Relaxed structures from a DFT study of Ru(EtCp)2 adsorbed on W(110), with half a layer of O in threefold hollows (2×1)

They can include metastable forms and reference structures, such as a clean host or a free molecule. Learned potentials proposed many of the starting structures, and made any amorphous part.

A slab (C14H18O8RuW64), relaxed in r2SCAN+rVV10 with the first 32 atoms held:
105
Lattice="10.9511 0 0 -3.6504 10.3248 0 0 0 32" pbc="T T F"
W 0.913 1.291 5
W 3.65 1.291 5
W 6.388 1.291 5
W 9.126 1.291 5
W 0 3.872 5
W 2.738 3.872 5
W 5.476 3.872 5
W 8.213 3.872 5
W -0.913 6.453 5
W 1.825 6.453 5
W 4.563 6.453 5
W 7.301 6.453 5
W -1.825 9.034 5
W 0.913 9.034 5
W 3.65 9.034 5
W 6.388 9.034 5
W 0 0 7.235
W 2.738 0 7.235
W 5.476 0 7.235
W 8.213 0 7.235
W -0.913 2.581 7.235
W 1.825 2.581 7.235
W 4.563 2.581 7.235
W 7.301 2.581 7.235
W -1.825 5.162 7.235
W 0.913 5.162 7.235
W 3.65 5.162 7.235
W 6.388 5.162 7.235
W -2.738 7.744 7.235
W 0 7.744 7.235
W 2.738 7.744 7.235
W 5.476 7.744 7.235
W 0.903 1.299 9.5
W 3.631 1.301 9.46
W 6.378 1.3 9.5
W 9.108 1.302 9.461
W -0.009 3.881 9.501
W 2.719 3.884 9.46
W 5.466 3.882 9.497
W 8.196 3.883 9.461
W -0.922 6.462 9.5
W 1.807 6.463 9.46
W 4.553 6.463 9.5
W 7.283 6.465 9.461
W -1.834 9.044 9.501
W 0.894 9.046 9.46
W 3.641 9.044 9.498
W 6.37 9.045 9.462
W 5.376 0.085 11.663
W 10.851 0.083 11.664
W 1.839 2.557 11.716
W 7.318 2.557 11.715
W 4.463 2.667 11.655
W 9.94 2.664 11.665
W 0.929 5.136 11.719
W 6.404 5.139 11.716
W 3.552 5.246 11.665
W 9.027 5.245 11.665
W 0.014 7.717 11.712
W 5.49 7.719 11.719
W 2.639 7.826 11.657
W 8.112 7.826 11.664
W -0.897 10.298 11.72
W 4.578 10.3 11.716
O 1.339 0.906 12.86
O 6.811 0.906 12.861
O 0.423 3.487 12.86
O 5.903 3.488 12.852
O -0.49 6.069 12.858
O 4.985 6.068 12.862
O -1.402 8.647 12.857
O 4.071 8.65 12.857
H 3.931 1.993 14.202
H 1.379 8.724 14.197
H 6.525 2.243 15.115
H 5.543 4.574 15.233
H 4.076 7.392 15.234
H 3.677 9.886 15.174
C 3.766 1.915 15.27
H -0.984 8.071 15.323
C 1.165 8.697 15.261
H 1.615 1.305 15.384
H 7.216 4.53 15.803
C 2.535 1.545 15.893
C -0.087 8.349 15.855
H 5.459 8.29 15.863
C 6.2 4.184 16.012
C 4.408 8.047 16.041
C 6.145 2.654 16.054
C 3.555 9.318 16.1
C 4.755 2.156 16.277
C 2.108 9.003 16.293
Ru 4.076 0.077 16.401
H 6.795 2.28 16.851
H 3.899 9.96 16.916
H 5.884 4.613 16.965
H 4.341 7.488 16.977
C 2.753 1.558 17.304
C 0.074 8.434 17.27
C 4.113 1.932 17.538
C 1.42 8.836 17.538
H -0.688 8.235 18.008
H 2.02 1.323 18.06
H 4.586 2.03 18.504
H 1.852 8.993 18.516

A slab (C14H18O8RuW64), relaxed in r2SCAN+rVV10 with the first 32 atoms held:
105
Lattice="10.9511 0 0 -3.6504 10.3248 0 0 0 32" pbc="T T F"
W 0.913 1.291 5
W 3.65 1.291 5
W 6.388 1.291 5
W 9.126 1.291 5
W 0 3.872 5
W 2.738 3.872 5
W 5.476 3.872 5
W 8.213 3.872 5
W -0.913 6.453 5
W 1.825 6.453 5
W 4.563 6.453 5
W 7.301 6.453 5
W -1.825 9.034 5
W 0.913 9.034 5
W 3.65 9.034 5
W 6.388 9.034 5
W 0 0 7.235
W 2.738 0 7.235
W 5.476 0 7.235
W 8.213 0 7.235
W -0.913 2.581 7.235
W 1.825 2.581 7.235
W 4.563 2.581 7.235
W 7.301 2.581 7.235
W -1.825 5.162 7.235
W 0.913 5.162 7.235
W 3.65 5.162 7.235
W 6.388 5.162 7.235
W -2.738 7.744 7.235
W 0 7.744 7.235
W 2.738 7.744 7.235
W 5.476 7.744 7.235
W 0.904 1.301 9.499
W 3.634 1.306 9.457
W 6.379 1.3 9.499
W 9.108 1.302 9.46
W -0.011 3.881 9.501
W 2.719 3.884 9.46
W 5.467 3.882 9.499
W 8.194 3.882 9.46
W -0.925 6.465 9.501
W 1.806 6.461 9.457
W 4.555 6.462 9.498
W 7.284 6.468 9.467
W -1.836 9.043 9.504
W 0.895 9.045 9.458
W 3.643 9.043 9.497
W 6.373 9.044 9.464
W 5.381 0.085 11.66
W 10.853 0.087 11.655
W 1.84 2.559 11.716
W 7.316 2.556 11.717
W 4.464 2.666 11.662
W 9.94 2.665 11.668
W 0.925 5.135 11.718
W 6.401 5.137 11.714
W 3.545 5.24 11.66
W 9.027 5.24 11.658
W 0.022 7.716 11.707
W 5.48 7.717 11.713
W 2.631 7.825 11.658
W 8.106 7.819 11.699
W -0.891 10.306 11.706
W 4.579 10.301 11.716
O 4.976 6.067 12.847
O 1.345 0.908 12.86
O 6.807 0.907 12.863
O 0.419 3.485 12.865
O 5.899 3.489 12.861
O -0.492 6.066 12.864
O 4.064 8.642 12.853
O -1.346 8.671 12.853
H 8.83 0.135 14.409
H -2.213 6.85 14.492
H -2.92 9.475 14.487
C 7.771 7.251 14.761
C 7.399 8.646 14.764
C 6.669 6.512 15.299
C 6.073 8.76 15.302
H 6.619 5.439 15.41
C 5.311 10.043 15.42
H -0.687 8.988 15.454
H 3.306 9.241 15.492
C 5.63 7.436 15.616
H 9.575 0.454 15.95
H 0.558 10.16 15.908
H 4.661 7.176 16.014
H 7.101 0.55 16.137
C 3.947 9.906 16.075
C -0.102 9.378 16.289
H 0.532 8.57 16.662
Ru 7.421 7.905 16.799
H 2.081 0.462 17.004
H 4.036 9.499 17.086
C -1.01 9.927 17.384
H -0.943 6.962 17.744
C -1.988 8.936 17.938
C -1.806 7.52 18.072
H -0.394 10.305 18.21
C 7.675 9.244 18.487
H 7.24 10.232 18.539
C 7.982 6.966 18.688
H 7.821 5.923 18.916
C 7.07 8.034 18.945
H 6.1 7.942 19.408

A slab (C14H18O8RuW64), relaxed in r2SCAN+rVV10 with the first 32 atoms held:
105
Lattice="10.9511 0 0 -3.6504 10.3248 0 0 0 32" pbc="T T F"
W 0.913 1.291 5
W 3.65 1.291 5
W 6.388 1.291 5
W 9.126 1.291 5
W 0 3.872 5
W 2.738 3.872 5
W 5.476 3.872 5
W 8.213 3.872 5
W -0.913 6.453 5
W 1.825 6.453 5
W 4.563 6.453 5
W 7.301 6.453 5
W -1.825 9.034 5
W 0.913 9.034 5
W 3.65 9.034 5
W 6.388 9.034 5
W 0 0 7.235
W 2.738 0 7.235
W 5.476 0 7.235
W 8.213 0 7.235
W -0.913 2.581 7.235
W 1.825 2.581 7.235
W 4.563 2.581 7.235
W 7.301 2.581 7.235
W -1.825 5.162 7.235
W 0.913 5.162 7.235
W 3.65 5.162 7.235
W 6.388 5.162 7.235
W -2.738 7.744 7.235
W 0 7.744 7.235
W 2.738 7.744 7.235
W 5.476 7.744 7.235
W 0.902 1.301 9.5
W 3.634 1.304 9.46
W 6.379 1.299 9.499
W 9.109 1.302 9.46
W -0.011 3.883 9.502
W 2.718 3.883 9.459
W 5.467 3.88 9.497
W 8.197 3.882 9.46
W -0.925 6.465 9.504
W 1.806 6.464 9.461
W 4.556 6.462 9.498
W 7.284 6.465 9.46
W -1.835 9.045 9.5
W 0.895 9.046 9.46
W 3.643 9.042 9.498
W 6.371 9.046 9.462
W 5.379 0.083 11.662
W 10.852 0.088 11.666
W 1.84 2.561 11.716
W 7.317 2.554 11.714
W 4.463 2.665 11.662
W 9.941 2.666 11.668
W 0.925 5.137 11.719
W 6.395 5.135 11.703
W 3.543 5.239 11.659
W 9.027 5.241 11.669
W 0.02 7.717 11.716
W 5.491 7.721 11.713
W 2.636 7.827 11.664
W 8.116 7.829 11.668
W -0.895 10.303 11.713
W 4.578 10.299 11.714
O -1.388 8.658 12.849
O 1.346 0.915 12.857
O 6.816 0.903 12.861
O 0.422 3.487 12.867
O 5.906 3.487 12.857
O 4.975 6.048 12.852
O -0.486 6.074 12.869
O 4.078 8.649 12.862
H 8.035 5.32 14.027
H 5.775 7.535 14.383
C 6.731 7.903 14.725
H 6.44 10.133 14.782
C 7.059 9.274 15.002
C 7.862 5.584 15.096
C 7.809 7.072 15.201
H 6.875 5.165 15.316
H 3.836 8.339 15.5
H -1.015 5.239 15.603
C -2.605 9.296 15.616
C -2.147 7.95 15.738
H 8.895 3.835 15.828
H 2.334 7.453 15.77
C 8.944 4.92 15.929
H -2.065 10.181 15.914
H -1.199 7.645 16.154
C 3.165 7.955 16.27
H 4.189 6.095 16.655
H 2.755 8.809 16.813
Ru 6.938 8.171 16.866
H 8.829 5.176 16.986
C 3.888 6.993 17.205
C 5.1 7.566 17.874
H 4.735 9.777 17.896
H 3.193 6.652 17.983
C 5.367 8.945 18.161
H 6.301 5.735 18.332
C 6.202 6.81 18.391
C 6.62 9.034 18.842
C 7.138 7.71 18.985
H 7.091 9.941 19.189
H 8.068 7.44 19.462

A slab (C14H18O8RuW64), relaxed in r2SCAN+rVV10 with the first 32 atoms held:
105
Lattice="10.9511 0 0 -3.6504 10.3248 0 0 0 32" pbc="T T F"
W 0.913 1.291 5
W 3.65 1.291 5
W 6.388 1.291 5
W 9.126 1.291 5
W 0 3.872 5
W 2.738 3.872 5
W 5.476 3.872 5
W 8.213 3.872 5
W -0.913 6.453 5
W 1.825 6.453 5
W 4.563 6.453 5
W 7.301 6.453 5
W -1.825 9.034 5
W 0.913 9.034 5
W 3.65 9.034 5
W 6.388 9.034 5
W 0 0 7.235
W 2.738 0 7.235
W 5.476 0 7.235
W 8.213 0 7.235
W -0.913 2.581 7.235
W 1.825 2.581 7.235
W 4.563 2.581 7.235
W 7.301 2.581 7.235
W -1.825 5.162 7.235
W 0.913 5.162 7.235
W 3.65 5.162 7.235
W 6.388 5.162 7.235
W -2.738 7.744 7.235
W 0 7.744 7.235
W 2.738 7.744 7.235
W 5.476 7.744 7.235
W 0.903 1.3 9.501
W 3.632 1.301 9.46
W 6.378 1.3 9.498
W 9.109 1.302 9.461
W -0.01 3.882 9.5
W 2.719 3.884 9.46
W 5.465 3.882 9.496
W 8.197 3.884 9.46
W -0.922 6.463 9.501
W 1.807 6.466 9.461
W 4.553 6.463 9.499
W 7.283 6.465 9.46
W -1.835 9.044 9.501
W 0.894 9.046 9.463
W 3.641 9.044 9.5
W 6.37 9.045 9.461
W 5.374 0.084 11.664
W 10.851 0.081 11.666
W 1.841 2.556 11.715
W 7.311 2.559 11.706
W 4.46 2.664 11.659
W 9.938 2.664 11.667
W 0.93 5.14 11.715
W 6.405 5.141 11.71
W 3.553 5.249 11.662
W 9.028 5.248 11.664
W 0.014 7.72 11.72
W 5.491 7.719 11.717
W 2.639 7.828 11.666
W 8.115 7.828 11.666
W -0.898 10.299 11.718
W 4.577 10.3 11.712
O 5.897 3.487 12.848
O 1.334 0.908 12.859
O 6.817 0.909 12.857
O 0.435 3.497 12.853
O -0.49 6.067 12.863
O 4.989 6.066 12.862
O -1.405 8.651 12.862
O 4.074 8.653 12.86
H 8.924 2.436 14.142
H 6.386 9.793 14.693
H 5.498 1.9 14.869
H 3.51 3.432 14.913
H 6.072 4.743 14.902
H 3.005 1.74 15.046
H 7.67 0.216 15.162
C 9.229 2.522 15.182
H -0.733 4.532 15.256
H 5.419 8.492 15.401
C 3.552 2.542 15.549
C 5.851 9.476 15.595
C 5.005 2.139 15.815
C -1.05 3.637 15.77
C 6.207 4.457 15.933
C 8.416 0.169 15.96
C 8.992 1.529 16.185
H 5.037 1.23 16.423
H 6.589 9.385 16.395
H 3.026 2.778 16.477
C 5.768 3.221 16.512
Ru 7.946 3.379 16.708
H 7.26 6.223 16.816
C 6.827 5.243 16.949
H 4.242 10.165 16.863
C -0.866 3.338 17.154
C 9.527 2.047 17.408
C 6.122 3.261 17.898
H -0.392 3.978 17.883
C 6.778 4.502 18.169
H 9.511 1.54 18.361
H 5.926 2.477 18.615
H 7.165 4.822 19.123

A slab (C14H18O8RuW64), relaxed in rev-vdW-DF2 with the first 32 atoms held:
105
Lattice="10.9873 0 0 -3.6624 10.3589 0 0 0 32.1056" pbc="T T F"
W 0.916 1.295 5.017
W 3.662 1.295 5.017
W 6.409 1.295 5.017
W 9.156 1.295 5.017
W 0 3.885 5.017
W 2.747 3.885 5.017
W 5.494 3.885 5.017
W 8.24 3.885 5.017
W -0.916 6.474 5.017
W 1.831 6.474 5.017
W 4.578 6.474 5.017
W 7.325 6.474 5.017
W -1.831 9.064 5.017
W 0.916 9.064 5.017
W 3.662 9.064 5.017
W 6.409 9.064 5.017
W 0 0 7.259
W 2.747 0 7.259
W 5.494 0 7.259
W 8.24 0 7.259
W -0.916 2.59 7.259
W 1.831 2.59 7.259
W 4.578 2.59 7.259
W 7.325 2.59 7.259
W -1.831 5.179 7.259
W 0.916 5.179 7.259
W 3.662 5.179 7.259
W 6.409 5.179 7.259
W -2.747 7.77 7.259
W 0 7.77 7.259
W 2.747 7.77 7.259
W 5.494 7.77 7.259
W 0.905 1.306 9.528
W 3.644 1.311 9.486
W 6.398 1.305 9.528
W 9.137 1.308 9.489
W -0.013 3.895 9.53
W 2.727 3.898 9.489
W 5.484 3.896 9.528
W 8.221 3.897 9.489
W -0.929 6.486 9.529
W 1.811 6.485 9.487
W 4.569 6.484 9.527
W 7.307 6.49 9.494
W -1.844 9.073 9.532
W 0.897 9.077 9.487
W 3.653 9.074 9.527
W 6.392 9.077 9.491
W 5.392 0.093 11.697
W 10.884 0.093 11.693
W 1.84 2.573 11.748
W 7.334 2.571 11.748
W 4.473 2.682 11.7
W 9.968 2.682 11.705
W 6.416 5.16 11.746
W 3.553 5.265 11.698
W 9.052 5.266 11.697
W 0.014 7.748 11.74
W 5.493 7.748 11.744
W 2.636 7.858 11.697
W 8.128 7.854 11.726
W -0.902 10.345 11.739
W 4.587 10.341 11.747
W 0.922 5.158 11.75
O 1.349 0.916 12.905
O 6.83 0.916 12.905
O 0.422 3.502 12.909
O 5.92 3.506 12.906
O -0.492 6.092 12.909
O 4.995 6.094 12.893
O -1.36 8.7 12.897
O 4.08 8.679 12.899
H 8.885 0.226 14.452
H -2.312 6.852 14.639
H -2.898 9.52 14.604
C 7.722 7.305 14.908
C 7.415 8.719 14.896
C 6.576 6.62 15.44
C 6.085 8.902 15.416
C 5.375 10.222 15.49
H 6.473 5.544 15.561
H -0.678 8.899 15.578
C 5.574 7.598 15.739
H 3.334 9.501 15.675
H 9.703 0.609 15.957
H 4.583 7.386 16.13
H 0.689 9.918 16.09
H 7.226 0.819 16.211
C 4.025 10.18 16.197
C -0.066 9.199 16.441
H 0.469 8.307 16.8
Ru 7.375 7.996 16.942
H 2.26 0.383 17.165
H 4.132 9.833 17.237
C -0.928 9.82 17.542
H -1.119 6.853 17.962
C -2.002 8.923 18.09
C -1.944 7.495 18.26
H -0.276 10.134 18.378
H 0.039 0.025 18.635
C -3.272 9.354 18.61
C 7.824 7.055 18.869
H 7.57 6.029 19.123
C 6.998 8.207 19.086
H 6.01 8.209 19.539

A slab (C14H18O8RuW64), relaxed in vdW-DF2 with the first 32 atoms held:
105
Lattice="11.2424 0 0 -3.7475 10.5994 0 0 0 32.8512" pbc="T T F"
W 0.937 1.325 5.133
W 3.747 1.325 5.133
W 6.558 1.325 5.133
W 9.369 1.325 5.133
W 0 3.975 5.133
W 2.811 3.975 5.133
W 5.622 3.975 5.133
W 8.431 3.975 5.133
W -0.937 6.625 5.133
W 1.873 6.625 5.133
W 4.684 6.625 5.133
W 7.495 6.625 5.133
W -1.874 9.274 5.133
W 0.937 9.274 5.133
W 3.747 9.274 5.133
W 6.558 9.274 5.133
W 0 0 7.427
W 2.811 0 7.427
W 5.622 0 7.427
W 8.431 0 7.427
W -0.937 2.65 7.427
W 1.873 2.65 7.427
W 4.684 2.65 7.427
W 7.495 2.65 7.427
W -1.874 5.299 7.427
W 0.937 5.299 7.427
W 3.747 5.299 7.427
W 6.558 5.299 7.427
W -2.811 7.95 7.427
W 0 7.95 7.427
W 2.811 7.95 7.427
W 5.622 7.95 7.427
W 3.729 1.34 9.711
W 9.349 1.339 9.71
W 2.791 3.988 9.714
W 8.412 3.987 9.711
W 1.855 6.636 9.712
W 7.476 6.638 9.711
W 0.919 9.287 9.711
W 6.539 9.288 9.709
W 0.929 1.336 9.753
W 6.55 1.335 9.755
W -0.009 3.985 9.755
W 5.614 3.985 9.755
W -0.945 6.635 9.753
W 4.677 6.634 9.754
W -1.882 9.284 9.752
W 3.74 9.284 9.752
W 5.508 0.093 11.975
W 11.127 0.095 11.966
W 1.902 2.62 12.029
W 7.524 2.619 12.029
W 4.569 2.741 11.978
W 10.191 2.742 11.979
W 0.965 5.269 12.031
W 6.587 5.268 12.026
W 3.63 5.389 11.978
W 9.254 5.387 11.969
W 0.032 7.918 12.022
W 5.645 7.918 12.022
W 2.692 8.04 11.976
W 8.311 8.039 11.97
W -0.906 10.572 12.021
W 4.713 10.57 12.022
O 1.378 0.918 13.187
O 7.002 0.92 13.189
O 0.438 3.571 13.189
O 6.063 3.574 13.187
O -0.501 6.221 13.189
O 5.127 6.225 13.181
O -1.411 8.881 13.175
O 4.189 8.87 13.182
H -2.252 7.029 15.02
H -3.169 9.587 15.032
C 8.056 7.369 15.436
C 7.567 8.728 15.445
H 4.766 10.018 15.391
H -0.433 8.898 15.74
C 7.093 6.558 16.128
C 6.306 8.759 16.143
H 1.038 9.831 16.063
H 9.783 0.273 16.253
H 7.154 5.492 16.28
C 5.412 9.972 16.277
C 0.285 9.178 16.513
C 6.025 7.411 16.56
H 0.795 8.27 16.848
H 5.148 7.088 17.098
H 2.856 0.215 17.313
Ru 7.968 8.092 17.546
H 3.836 9.137 17.549
C 4.518 9.991 17.534
H 7.657 0.299 17.551
C -0.416 9.901 17.685
H -0.646 6.986 18.41
C -1.452 9.086 18.429
H 5.12 9.961 18.446
H 0.347 10.225 18.406
C -1.406 7.678 18.736
H 0.804 0.048 19.045
C -2.631 9.614 19.071
C -2.54 7.348 19.552
C 7.943 8.547 19.76
H 8.469 6.372 19.946
H 7.039 8.633 20.341
